Relaxed structures from a DFT study of these cases:
- an O vacancy with added N near the interface of amorphous Al2O3 on bixbyite In2O3(001)
- an O vacancy near the interface of amorphous Al2O3 on bixbyite In2O3(001)

They can include metastable forms and reference structures, such as a clean host or a free molecule. Learned potentials proposed many of the starting structures, and made any amorphous part.

A periodic cell (Al44In48NO137, charge +4, net moment 1 μB), relaxed in r2SCAN:
230
Lattice="10.1571 0 0 0 10.1571 0 0 0 26.5713" pbc="T T T"
O 6.46 4.142 0.076
O 8.796 6.357 0.057
O 3.805 9.585 0.266
In 2.678 7.918 1.016
In 7.776 2.709 1.14
In 0.008 4.898 1.121
In 0.153 9.896 1.055
In 5.242 0.6 1.22
In 2.647 2.736 1.181
In 7.582 7.791 1.195
In 5.346 5.491 1.341
O 1.225 6.425 2.001
O 9.264 1.272 2.054
O 4.099 4.064 2.118
O 6.253 9.128 2.124
O 3.982 6.845 2.347
O 1.665 9.229 2.386
O 3.603 1.351 2.497
O 8.664 4.128 2.495
O 9.055 8.694 2.467
O 6.437 1.765 2.601
O 1.297 3.671 2.554
O 6.784 6.373 2.556
In 7.77 0.139 3.328
In 2.619 5.258 3.294
In 0.441 7.75 3.617
In 4.851 2.696 3.736
In 9.935 2.686 3.67
In 5.487 7.789 3.701
In 2.624 0.169 3.995
In 7.746 5.222 4.091
O 3.946 8.733 4.75
O 8.705 1.274 4.835
O 1.307 1.72 4.779
O 6.385 3.677 4.804
O 3.607 4.14 4.846
O 1.67 6.362 4.821
O 9.07 6.806 4.781
O 6.75 9.195 4.851
O 4.056 1.336 5.237
O 9.165 4.019 5.249
O 6.271 6.437 5.238
O 1.202 9.105 5.166
In 0.104 0.476 6.187
In 2.641 2.694 6.195
In 7.727 2.679 6.211
In 5.171 4.892 6.221
In 0.11 5.574 6.205
In 2.614 7.772 6.196
In 7.713 7.767 6.2
In 5.172 9.959 6.204
O 6.296 1.34 7.141
O 1.227 4.03 7.163
O 4.043 6.428 7.18
O 9.149 9.09 7.159
O 1.677 1.247 7.526
O 6.745 4.108 7.541
O 8.672 6.332 7.543
O 3.596 9.178 7.529
O 9.067 1.69 7.605
O 3.979 3.649 7.623
O 1.285 6.798 7.619
O 6.356 8.714 7.618
In 7.716 0.119 8.356
In 2.639 5.22 8.388
In 0.463 2.661 8.7
In 5.523 2.681 8.722
In 9.875 7.732 8.741
In 4.814 7.758 8.739
In 2.623 0.12 9.064
In 7.709 5.22 9.076
O 9.085 3.646 9.784
O 6.746 1.23 9.869
O 3.99 1.688 9.854
O 1.687 4.091 9.931
O 6.357 6.802 9.899
O 1.265 8.681 9.885
O 8.632 9.132 9.927
O 3.588 6.319 9.966
O 1.222 1.294 10.298
O 6.316 4.031 10.308
O 4.006 9.084 10.312
O 9.116 6.398 10.353
In 5.201 0.441 11.214
In 2.648 2.632 11.235
In 7.784 2.635 11.153
In 0.114 4.837 11.225
In 0.04 9.909 11.215
In 5.218 5.598 11.286
In 2.598 7.72 11.265
In 7.66 7.74 11.325
O 9.143 1.27 12.181
O 4.084 4.054 12.178
O 6.207 9.064 12.282
O 1.108 6.375 12.422
O 6.443 1.748 12.532
O 8.757 4.027 12.544
O 3.681 1.254 12.669
O 1.333 3.582 12.653
O 3.935 6.836 12.717
O 9.013 8.704 12.7
O 1.548 9.054 12.676
O 6.719 6.308 12.821
In 2.634 5.167 13.341
In 7.618 0.074 13.434
In 5.007 2.757 13.593
In 9.959 2.525 13.742
In 0.288 7.725 13.873
In 5.376 7.675 14.023
In 2.615 10.151 13.979
In 8.097 5.24 14.059
O 1.469 1.542 14.738
O 8.508 1.38 14.83
O 3.574 3.707 14.85
O 6.73 3.839 15.014
O 8.809 6.959 15.043
O 6.796 8.914 14.983
O 4.078 9.226 15.07
O 5.7 1.48 15.181
O 9.518 4.045 15.233
O 2.282 6.092 15.204
Al 7.239 2.207 15.626
O 5.074 6.019 15.565
Al 2.508 2.553 15.685
O 1.234 8.546 15.729
Al 4.824 0.297 16.074
Al 7.923 8.157 16.067
Al 3.496 5.099 16.177
Al 6.082 4.825 16.328
O 1.862 3.842 16.649
Al 1.805 7.059 16.612
O 3.441 1.385 16.74
Al 0.216 4.429 16.665
O 8.923 9.18 16.999
Al 0.417 9.437 17.063
O 4.751 4.083 17.244
O 0.316 6.123 17.178
O 7.293 2.269 17.409
O 7.509 5.013 17.403
O 6.926 7.581 17.467
O 5.755 10.143 17.514
O 3.08 6.18 17.609
O 0.906 0.74 17.778
Al 2.427 1.287 18.209
O 9.779 3.731 18.294
O 1.294 8.14 18.333
Al 8.003 3.543 18.424
Al 5.886 8.627 18.454
Al 6.719 1.031 18.59
Al 7.363 6.313 18.601
Al 4.24 3.397 18.747
O 4.191 8.246 18.655
Al 0.27 6.649 18.829
O 2.524 2.894 18.963
Al 3.979 6.465 19.132
Al 2.686 8.732 19.44
O 3.085 0.314 19.53
O 5.262 2.044 19.528
Al 1.001 3.736 19.451
O 5.879 6.652 19.549
O 8.806 6.78 19.642
O 6.967 4.237 19.716
O 6.791 9.669 19.656
O 7.936 1.883 19.797
O 4.17 4.744 19.863
O 1.089 5.473 19.864
O 10.089 9.589 19.996
O 2.824 7.241 20.452
N 0.84 9.33 20.643
Al 4.238 0.971 20.803
Al 6.615 2.772 20.826
O 0.479 2.778 20.883
Al 5.952 5.411 20.886
Al 9.071 2.08 21.217
Al 7.381 9.915 21.307
Al 8.547 6.759 21.517
Al 1.645 6.168 21.572
O 6.005 0.996 21.738
O 3.355 2.342 21.652
Al 3.887 4.247 21.664
O 5.587 3.804 21.836
O 3.822 9.503 21.773
O 7.331 5.651 21.935
O 4.54 6.013 21.887
O 8.909 0.483 21.97
O 7.577 8.281 21.952
O 7.939 3.042 22.064
O 2.22 4.537 22.095
O 10.062 6.081 22.177
Al 1.645 2.751 22.316
Al 3.931 7.64 22.265
O 1.367 0.952 22.747
O 2.311 7.304 22.885
Al 2.909 0.12 23.09
Al 7.067 4.202 23.207
Al 10.044 0.117 23.385
Al 5.785 1.182 23.57
Al 6.816 8.209 23.612
Al 10.069 4.999 23.693
O 5.097 7.79 23.68
O 0.734 3.346 23.817
O 0.018 8.614 23.925
O 4.107 1.011 24.02
O 6.89 9.984 24.047
O 6.233 2.741 24.168
O 8.485 4.67 24.276
O 6.137 5.325 24.271
O 7.946 7.293 24.523
O 2.477 9.456 24.529
Al 1.694 7.865 24.553
O 9.411 1.111 24.729
O 0.891 6.062 24.715
Al 4.851 6.396 24.915
O 3.977 4.649 25.103
Al 7.926 0.39 25.434
Al 0.349 2.485 25.439
Al 2.365 5.279 25.421
Al 7.467 5.707 25.44
Al 5.243 3.396 25.509
Al 9.425 7.788 25.455
O 3.138 6.915 25.584
Al 3.197 0.587 25.659
O 1.575 1.354 26.252
O 4.216 2.108 26.339
O 5.992 6.763 26.327
O 0.875 8.225 26.293
O 8.573 9.166 26.325
O 1.651 4.106 26.445
O 6.876 1.206 26.5
O 9.391 3.266 26.514

A periodic cell (Al44In48NO137, charge -1), relaxed in r2SCAN:
230
Lattice="10.1571 0 0 0 10.1571 0 0 0 26.5713" pbc="T T T"
O 1.581 1.087 0.005
O 6.551 4.009 0.148
O 1.959 4.54 0.208
O 3.87 9.425 0.343
In 2.65 7.726 0.92
In 0.089 4.95 1.018
In 7.887 2.669 1.135
In 7.582 7.721 1.14
In 0.202 9.799 1.069
In 2.703 2.801 1.181
In 5.284 5.395 1.176
In 5.268 0.543 1.255
O 9.307 1.214 2.107
O 1.176 6.411 2.134
O 6.297 9.073 2.136
O 4.19 4.009 2.231
O 3.981 6.765 2.305
O 1.71 9.131 2.415
O 3.644 1.324 2.537
O 8.758 4.127 2.477
O 6.748 6.297 2.5
O 9.057 8.631 2.471
O 6.494 1.713 2.635
O 1.374 3.609 2.652
In 7.816 0.1 3.325
In 2.641 5.223 3.298
In 0.473 7.739 3.644
In 5.497 7.725 3.647
In 9.979 2.666 3.669
In 4.902 2.661 3.753
In 2.651 0.138 3.974
In 7.777 5.208 4.033
O 3.995 8.704 4.745
O 1.341 1.692 4.828
O 6.433 3.663 4.821
O 9.094 6.792 4.796
O 6.779 9.169 4.85
O 8.736 1.257 4.868
O 3.645 4.127 4.904
O 1.724 6.339 4.875
O 6.31 6.423 5.227
O 1.242 9.098 5.207
O 4.087 1.318 5.274
O 9.2 4.019 5.253
In 0.147 0.486 6.218
In 2.679 2.694 6.221
In 7.771 2.685 6.223
In 5.213 4.886 6.232
In 0.148 5.573 6.216
In 2.665 7.765 6.209
In 7.746 7.765 6.202
In 5.223 9.95 6.197
O 6.33 1.351 7.175
O 1.263 4.04 7.201
O 4.095 6.431 7.193
O 9.175 9.109 7.169
O 8.726 6.353 7.55
O 3.635 9.197 7.537
O 1.712 1.273 7.579
O 9.112 1.72 7.64
O 6.796 4.118 7.554
O 1.331 6.809 7.643
O 6.405 8.74 7.619
O 4.02 3.654 7.67
In 7.746 0.159 8.399
In 2.68 5.239 8.432
In 0.497 2.699 8.762
In 5.571 2.7 8.775
In 4.859 7.789 8.751
In 9.946 7.782 8.759
In 2.679 0.164 9.104
In 7.765 5.246 9.093
O 6.416 6.829 9.836
O 6.791 1.282 9.938
O 4.014 1.734 9.925
O 9.115 3.667 9.86
O 1.328 8.758 9.879
O 8.721 9.213 9.93
O 1.712 4.127 9.978
O 3.631 6.384 9.961
O 6.366 4.067 10.301
O 9.192 6.437 10.329
O 4.092 9.154 10.312
O 1.254 1.367 10.352
In 5.191 0.538 11.334
In 7.788 2.716 11.28
In 0.14 4.883 11.305
In 5.251 5.613 11.287
In 2.684 7.826 11.302
In 7.725 7.801 11.287
In 0.119 10.004 11.304
In 2.683 2.687 11.35
O 4.139 4.043 12.164
O 6.286 9.144 12.234
O 1.239 6.437 12.336
O 9.179 1.38 12.369
O 6.42 1.826 12.631
O 8.75 4.127 12.632
O 6.803 6.372 12.609
O 9.098 8.779 12.637
O 1.691 9.206 12.646
O 1.358 3.659 12.745
O 4.034 6.884 12.684
O 3.632 1.317 12.842
In 7.673 0.148 13.443
In 2.736 5.276 13.391
In 0.408 7.755 13.796
In 9.995 2.742 13.932
In 4.939 2.75 13.873
In 5.516 7.746 13.95
In 7.879 5.317 14.159
In 2.559 0.088 14.285
O 3.85 4.27 14.809
O 8.926 7.001 14.856
O 6.987 8.961 14.88
O 4.163 9.066 14.997
O 1.072 1.434 15.071
O 6.742 3.571 15.094
O 8.691 1.145 15.193
O 5.823 1.251 15.204
O 2.176 6.319 15.238
O 9.374 4.211 15.319
O 6.114 6.134 15.261
O 1.113 8.93 15.415
Al 7.272 2.007 15.82
Al 8.024 8.089 15.944
Al 0.005 0.199 16.101
Al 4.775 0.168 16.087
O 3.35 1.203 16.269
Al 6.071 4.731 16.287
Al 3.098 4.946 16.293
O 1.631 3.901 16.369
Al 0.092 4.81 16.72
Al 1.709 7.333 16.655
Al 1.925 2.136 16.771
O 9.143 9.089 16.912
O 4.655 4.106 17.134
O 0.15 6.552 17.178
O 7.087 7.585 17.336
O 7.5 4.837 17.407
O 0.655 1.088 17.527
O 7.354 2.058 17.58
O 2.93 6.166 17.634
O 5.603 9.907 17.552
O 1.473 8.556 17.962
O 9.824 4.058 18.31
Al 9.873 8.163 18.349
Al 7.582 6.29 18.389
O 2.445 2.882 18.477
Al 8.11 3.436 18.494
Al 5.886 8.315 18.526
Al 4.167 3.236 18.587
Al 6.497 0.814 18.725
O 4.17 8.093 18.952
Al 0.697 0.793 19.322
O 6.132 6.544 19.317
Al 2.596 8.786 19.28
O 4.973 1.813 19.362
Al 3.574 6.347 19.361
O 8.873 6.956 19.437
Al 1.084 3.607 19.485
O 6.844 9.367 19.564
O 9.743 9.519 19.622
O 6.941 3.901 19.727
O 4.257 4.599 19.689
O 2.454 0.304 19.751
O 7.603 1.401 20.054
O 2.11 7.325 20.147
N 0.18 2.256 20.2
O 1.895 4.807 20.594
Al 5.926 5.284 20.579
Al 8.226 9.877 20.66
Al 3.903 1.04 20.763
Al 6.505 2.56 20.938
O 4.322 6.337 21.192
Al 8.499 6.82 21.231
O 3.093 2.466 21.547
Al 3.633 4.26 21.51
Al 1.533 6.341 21.483
O 5.509 1.229 21.745
Al 9.338 2.314 21.675
O 7.266 5.705 21.718
O 5.442 3.948 21.786
O 7.854 8.394 21.798
O 3.717 9.485 21.775
O 9.99 6.169 21.983
O 9.1 0.543 22.083
O 7.773 2.968 22.13
Al 3.989 7.732 22.213
O 0.208 3.413 22.706
O 2.353 7.314 22.777
Al 1.894 2.815 22.928
O 1.469 0.939 22.971
Al 6.906 4.245 23.075
O 2.798 4.492 23.094
Al 2.92 10.144 23.198
Al 6.924 8.311 23.345
Al 10.135 0.052 23.403
Al 9.929 5 23.409
Al 5.704 1.189 23.483
O 5.203 7.755 23.515
O 0.103 8.541 23.948
O 6.869 10.023 24.005
O 4.09 0.898 24.138
O 6.141 2.729 24.177
O 8.399 4.706 24.159
O 6.085 5.394 24.163
O 7.931 7.387 24.435
O 0.869 5.854 24.534
Al 1.739 7.646 24.499
O 2.502 9.292 24.635
O 1.761 2.983 24.729
O 9.484 1.008 24.814
Al 4.841 6.385 24.905
Al 2.422 4.776 25.036
Al 7.468 5.803 25.253
Al 7.906 0.335 25.389
O 3.141 6.79 25.37
Al 9.437 7.766 25.394
Al 0.473 2.179 25.603
Al 5.322 3.232 25.639
O 4.211 4.613 25.59
Al 3.215 0.424 25.748
O 6.043 6.754 26.288
O 0.869 8.045 26.32
O 8.596 9.129 26.323
O 4.233 1.964 26.448
O 6.931 1.165 26.533
O 8.79 6.328 26.529
O 9.6 3.181 26.564

A periodic cell (Al44In48NO137, charge +3, net moment 2 μB), relaxed in r2SCAN:
230
Lattice="10.1571 0 0 0 10.1571 0 0 0 26.5713" pbc="T T T"
O 8.8 6.345 0.031
O 6.455 4.116 0.08
O 3.799 9.576 0.277
In 2.667 7.915 1.019
In 0.138 9.874 1.049
In 7.786 2.699 1.119
In 0.015 4.9 1.119
In 5.237 0.597 1.223
In 2.644 2.734 1.185
In 7.577 7.777 1.177
In 5.341 5.47 1.321
O 1.208 6.43 2.03
O 9.264 1.262 2.052
O 4.104 4.055 2.14
O 6.249 9.118 2.119
O 3.979 6.833 2.333
O 1.654 9.23 2.394
O 3.598 1.346 2.505
O 8.662 4.122 2.485
O 6.776 6.363 2.545
O 9.041 8.683 2.468
O 6.438 1.762 2.602
O 1.296 3.661 2.581
In 7.763 0.134 3.321
In 2.613 5.253 3.296
In 0.433 7.75 3.623
In 4.849 2.692 3.737
In 9.927 2.679 3.669
In 5.48 7.783 3.688
In 2.615 0.168 3.997
In 7.74 5.218 4.08
O 3.94 8.728 4.744
O 8.695 1.272 4.834
O 1.298 1.715 4.786
O 6.381 3.676 4.806
O 1.667 6.359 4.829
O 9.061 6.803 4.782
O 6.741 9.193 4.847
O 3.602 4.139 4.855
O 4.049 1.335 5.241
O 9.156 4.019 5.246
O 6.263 6.436 5.231
O 1.194 9.104 5.174
In 0.096 0.479 6.191
In 2.633 2.696 6.196
In 7.72 2.682 6.213
In 5.165 4.894 6.222
In 0.102 5.574 6.206
In 2.608 7.771 6.198
In 7.702 7.767 6.197
In 5.165 9.957 6.201
O 6.286 1.343 7.14
O 1.218 4.032 7.163
O 4.039 6.43 7.183
O 9.134 9.095 7.154
O 1.667 1.253 7.527
O 6.738 4.112 7.542
O 8.662 6.336 7.542
O 3.587 9.184 7.524
O 9.059 1.697 7.608
O 3.971 3.653 7.625
O 1.275 6.798 7.619
O 6.347 8.715 7.616
In 7.702 0.128 8.36
In 2.632 5.224 8.393
In 0.454 2.671 8.707
In 5.514 2.688 8.728
In 9.865 7.74 8.739
In 4.804 7.764 8.744
In 2.614 0.13 9.064
In 7.698 5.23 9.081
O 9.074 3.661 9.788
O 6.734 1.246 9.872
O 3.974 1.703 9.86
O 1.678 4.099 9.931
O 6.345 6.806 9.901
O 1.254 8.696 9.862
O 8.623 9.143 9.919
O 3.578 6.328 9.967
O 1.214 1.312 10.294
O 6.302 4.045 10.306
O 3.995 9.094 10.301
O 9.107 6.412 10.354
In 5.175 0.459 11.223
In 7.768 2.658 11.164
In 0.107 4.853 11.232
In 0.027 9.932 11.207
In 2.637 2.643 11.259
In 5.204 5.604 11.302
In 2.584 7.734 11.26
In 7.642 7.754 11.327
O 9.135 1.301 12.174
O 4.072 4.063 12.195
O 6.199 9.085 12.253
O 1.107 6.39 12.422
O 6.413 1.776 12.532
O 1.318 3.617 12.647
O 8.74 4.055 12.552
O 1.536 9.086 12.619
O 3.658 1.246 12.687
O 3.92 6.848 12.715
O 8.993 8.733 12.683
O 6.709 6.318 12.826
In 7.604 0.118 13.415
In 2.625 5.189 13.384
In 4.974 2.751 13.629
In 9.949 2.575 13.759
In 0.263 7.744 13.843
In 5.353 7.683 14.026
In 2.554 10.133 14.009
In 8.09 5.252 14.089
O 1.471 1.594 14.697
O 8.492 1.442 14.805
O 3.544 3.732 14.851
O 6.759 8.962 14.925
O 8.789 6.987 15.037
O 6.742 3.837 15.057
O 4.048 9.223 15.074
O 5.702 1.468 15.202
O 9.588 4.142 15.241
O 2.298 6.146 15.251
O 5.072 6.049 15.569
O 1.216 8.602 15.566
Al 7.226 2.191 15.674
Al 2.474 2.579 15.708
Al 7.916 8.245 15.997
Al 4.806 0.283 16.078
Al 3.468 5.126 16.235
Al 6.073 4.858 16.335
Al 1.82 7.163 16.639
O 3.469 1.43 16.728
O 1.89 3.905 16.674
Al 0.243 4.511 16.721
O 8.918 9.335 16.812
Al 0.42 9.524 16.936
O 4.753 4.067 17.198
O 0.396 6.176 17.333
O 7.536 5.001 17.384
O 6.971 7.649 17.39
O 0.896 0.899 17.508
O 7.29 2.17 17.47
O 5.633 10.024 17.548
O 3.136 6.229 17.68
O 1.401 8.343 18.049
Al 2.398 1.224 18.158
O 9.748 3.651 18.256
Al 7.977 3.542 18.363
Al 7.586 6.414 18.451
Al 5.787 8.484 18.495
Al 6.656 0.9 18.628
Al 4.226 3.248 18.621
O 2.503 2.804 18.934
Al 0.579 6.675 19.054
O 4.119 8.152 19.059
Al 4.068 6.369 19.248
O 6.021 6.471 19.292
O 3.109 0.284 19.438
Al 0.948 3.56 19.427
O 5.227 1.938 19.45
Al 2.46 8.796 19.474
O 8.933 6.647 19.622
O 6.755 9.487 19.624
O 6.967 3.972 19.736
O 4.206 4.559 19.788
O 1.179 5.201 19.904
O 9.607 9.293 19.856
O 7.878 1.506 19.989
N 0.58 9.794 20.148
O 1.738 7.425 20.342
Al 4.213 0.874 20.745
Al 5.97 5.314 20.706
Al 8.062 9.668 20.811
Al 6.524 2.6 20.892
O 0.413 2.728 20.936
O 4.386 6.437 21.156
Al 9.019 2.015 21.311
Al 8.6 6.633 21.448
Al 3.795 3.933 21.456
O 3.24 2.212 21.58
Al 1.614 6.09 21.593
O 5.75 1.131 21.738
O 3.7 9.469 21.749
O 5.494 3.889 21.831
O 7.269 5.629 21.852
O 7.8 8.222 21.852
O 8.995 0.432 22.067
O 7.849 2.979 22.105
O 2.314 4.477 22.17
O 10.057 5.936 22.212
Al 1.581 2.725 22.349
Al 3.987 7.727 22.276
O 1.362 0.979 22.88
O 2.431 7.175 22.894
Al 2.903 0.159 23.087
Al 7.01 4.201 23.18
Al 10.079 0.065 23.426
Al 6.922 8.233 23.45
Al 5.769 1.174 23.513
O 5.197 7.718 23.577
Al 10.048 4.966 23.748
O 0.702 3.332 23.862
O 0.083 8.558 23.934
O 4.096 1.019 24.042
O 6.862 9.966 24.027
O 6.195 2.737 24.163
O 6.122 5.346 24.237
O 8.442 4.655 24.268
O 7.962 7.307 24.483
Al 1.739 7.825 24.522
O 2.531 9.408 24.503
O 0.903 6.044 24.734
O 9.396 1.044 24.768
Al 4.873 6.412 24.917
O 4.014 4.658 25.183
Al 7.88 0.337 25.416
Al 0.306 2.4 25.418
Al 2.396 5.286 25.434
Al 7.464 5.737 25.391
Al 9.45 7.765 25.441
Al 5.238 3.362 25.523
Al 3.204 0.566 25.65
O 3.165 6.93 25.571
O 1.584 1.352 26.235
O 6.013 6.76 26.322
O 0.89 8.221 26.309
O 8.57 9.132 26.317
O 4.215 2.088 26.366
O 6.881 1.181 26.511
O 9.429 3.252 26.512
O 1.709 4.193 26.543

A periodic cell (Al44In48NO137, charge +3, net moment 2 μB), relaxed in r2SCAN:
230
Lattice="10.1571 0 0 0 10.1571 0 0 0 26.5713" pbc="T T T"
O 1.771 4.293 0.045
O 6.48 4.132 0.066
O 8.797 6.332 0.065
O 3.804 9.609 0.253
In 2.687 7.925 1.002
In 7.813 2.699 1.103
In 0.035 4.904 1.129
In 0.138 9.86 1.061
In 5.254 0.62 1.192
In 2.664 2.753 1.162
In 7.575 7.782 1.173
In 5.344 5.483 1.325
O 9.276 1.258 2.055
O 4.122 4.064 2.144
O 1.21 6.448 2.05
O 6.25 9.129 2.11
O 3.982 6.847 2.337
O 1.67 9.235 2.386
O 3.611 1.358 2.487
O 8.673 4.119 2.48
O 6.781 6.37 2.548
O 9.042 8.682 2.471
O 6.451 1.772 2.584
O 1.313 3.656 2.592
In 7.765 0.141 3.318
In 2.618 5.258 3.295
In 0.442 7.752 3.628
In 4.86 2.697 3.729
In 9.94 2.679 3.669
In 5.486 7.791 3.688
In 2.629 0.176 3.986
In 7.75 5.219 4.078
O 8.703 1.273 4.835
O 1.308 1.713 4.793
O 6.391 3.677 4.807
O 1.678 6.359 4.843
O 9.069 6.804 4.788
O 3.948 8.735 4.75
O 6.749 9.197 4.848
O 3.612 4.142 4.856
O 4.06 1.339 5.235
O 9.165 4.021 5.247
O 6.271 6.439 5.233
O 1.205 9.107 5.171
In 0.106 0.478 6.192
In 2.643 2.699 6.197
In 7.728 2.683 6.213
In 5.172 4.896 6.222
In 0.111 5.576 6.211
In 2.617 7.775 6.202
In 7.71 7.768 6.201
In 5.173 9.961 6.203
O 6.295 1.344 7.147
O 1.227 4.034 7.171
O 4.049 6.433 7.191
O 9.145 9.095 7.164
O 1.677 1.254 7.536
O 6.746 4.112 7.547
O 3.596 9.185 7.535
O 9.067 1.696 7.61
O 3.979 3.654 7.63
O 8.671 6.338 7.55
O 1.285 6.804 7.631
O 6.356 8.717 7.62
In 7.713 0.126 8.367
In 2.641 5.227 8.399
In 0.46 2.67 8.711
In 5.522 2.688 8.733
In 9.875 7.741 8.751
In 4.813 7.767 8.751
In 2.623 0.131 9.076
In 7.706 5.229 9.086
O 9.081 3.655 9.796
O 6.742 1.241 9.878
O 3.985 1.702 9.87
O 1.682 4.101 9.938
O 6.357 6.814 9.911
O 1.264 8.693 9.896
O 8.634 9.143 9.937
O 3.586 6.333 9.977
O 1.218 1.305 10.307
O 6.31 4.045 10.317
O 4.006 9.097 10.319
O 9.114 6.408 10.359
In 5.191 0.457 11.236
In 7.777 2.648 11.172
In 0.112 4.853 11.241
In 0.041 9.919 11.237
In 2.638 2.646 11.257
In 5.215 5.614 11.307
In 2.597 7.736 11.284
In 7.662 7.751 11.344
O 9.142 1.288 12.193
O 4.07 4.075 12.19
O 6.21 9.08 12.287
O 1.108 6.397 12.429
O 6.427 1.763 12.543
O 8.746 4.05 12.557
O 3.658 1.263 12.687
O 1.321 3.609 12.661
O 3.935 6.854 12.731
O 9.025 8.711 12.713
O 1.553 9.074 12.69
O 6.719 6.326 12.832
In 7.621 0.082 13.445
In 2.625 5.196 13.375
In 4.981 2.772 13.608
In 9.945 2.563 13.767
In 0.306 7.74 13.913
In 2.583 0.013 14.03
In 8.093 5.264 14.083
In 5.37 7.693 14.053
O 1.45 1.586 14.748
O 8.491 1.411 14.829
O 3.538 3.737 14.855
O 6.701 3.849 14.988
O 6.825 8.912 14.979
O 8.822 6.974 15.062
O 4.08 9.252 15.082
O 5.671 1.495 15.186
O 2.237 6.16 15.23
O 9.527 4.105 15.252
O 5.041 6.028 15.547
Al 7.211 2.223 15.62
Al 2.471 2.596 15.719
O 1.228 8.618 15.738
Al 4.782 0.336 16.103
Al 7.933 8.165 16.098
Al 3.446 5.134 16.203
Al 6.042 4.826 16.31
O 1.846 3.92 16.653
Al 0.201 4.537 16.701
Al 1.796 7.135 16.681
O 3.405 1.414 16.751
O 8.926 9.182 17.042
Al 0.42 9.485 17.119
O 4.72 4.094 17.237
O 0.309 6.216 17.27
O 7.283 2.284 17.388
O 7.475 5.001 17.364
O 5.759 0 17.499
O 6.897 7.57 17.456
O 3.092 6.223 17.623
O 0.867 0.825 17.783
Al 2.397 1.321 18.245
O 9.777 3.768 18.29
O 1.342 8.234 18.319
Al 8.009 3.551 18.408
Al 5.875 8.637 18.446
Al 6.733 1.038 18.571
Al 7.317 6.276 18.587
O 4.182 8.296 18.677
Al 4.245 3.42 18.761
Al 0.245 6.807 18.948
O 2.523 2.943 18.958
Al 3.989 6.503 19.147
O 3.127 0.371 19.522
O 5.287 2.064 19.521
Al 1.002 3.8 19.451
Al 2.689 8.795 19.543
O 5.859 6.662 19.558
O 8.716 6.67 19.616
O 6.819 9.671 19.619
O 7.955 1.908 19.743
O 6.971 4.255 19.699
O 4.194 4.76 19.878
O 1.096 5.526 19.862
O 2.937 7.232 20.492
Al 4.264 0.989 20.792
Al 6.645 2.775 20.801
O 0.335 7.982 20.772
N 1.007 9.05 20.771
O 0.499 2.803 20.868
Al 5.968 5.414 20.899
Al 9.111 2.047 21.145
Al 7.411 9.871 21.264
Al 8.6 6.739 21.488
Al 1.578 6.199 21.565
O 6.04 0.972 21.712
O 3.379 2.348 21.66
Al 3.903 4.258 21.678
O 3.835 9.505 21.749
O 8.979 0.415 21.835
O 5.617 3.782 21.831
O 7.58 8.253 21.936
O 7.981 2.996 22.038
O 7.352 5.645 21.951
O 4.58 5.972 21.951
O 2.225 4.548 22.077
O 10.03 5.931 22.221
Al 3.919 7.602 22.219
Al 1.661 2.772 22.301
O 1.377 0.979 22.758
O 2.315 7.279 22.899
Al 2.916 0.127 23.056
Al 7.097 4.175 23.181
Al 10.066 0.068 23.293
Al 5.807 1.156 23.536
Al 6.828 8.168 23.578
Al 10.064 4.959 23.727
O 5.106 7.774 23.656
O 0.775 3.342 23.853
O 0.026 8.589 23.914
O 4.131 0.996 23.999
O 6.899 9.949 24.023
O 6.267 2.705 24.151
O 8.482 4.608 24.311
O 6.136 5.257 24.29
O 7.945 7.254 24.521
Al 1.709 7.877 24.535
O 2.478 9.47 24.507
O 9.396 1.055 24.65
O 0.855 6.072 24.75
Al 4.851 6.384 24.866
O 3.953 4.649 25.029
Al 7.932 0.336 25.398
Al 0.308 2.379 25.358
Al 5.263 3.435 25.442
Al 2.369 5.315 25.408
Al 7.468 5.668 25.445
Al 9.448 7.735 25.432
Al 3.216 0.605 25.623
O 3.152 6.938 25.564
O 1.608 1.399 26.198
O 4.249 2.134 26.317
O 5.984 6.744 26.311
O 0.888 8.229 26.297
O 8.589 9.126 26.306
O 6.929 1.169 26.498
O 9.486 3.224 26.511
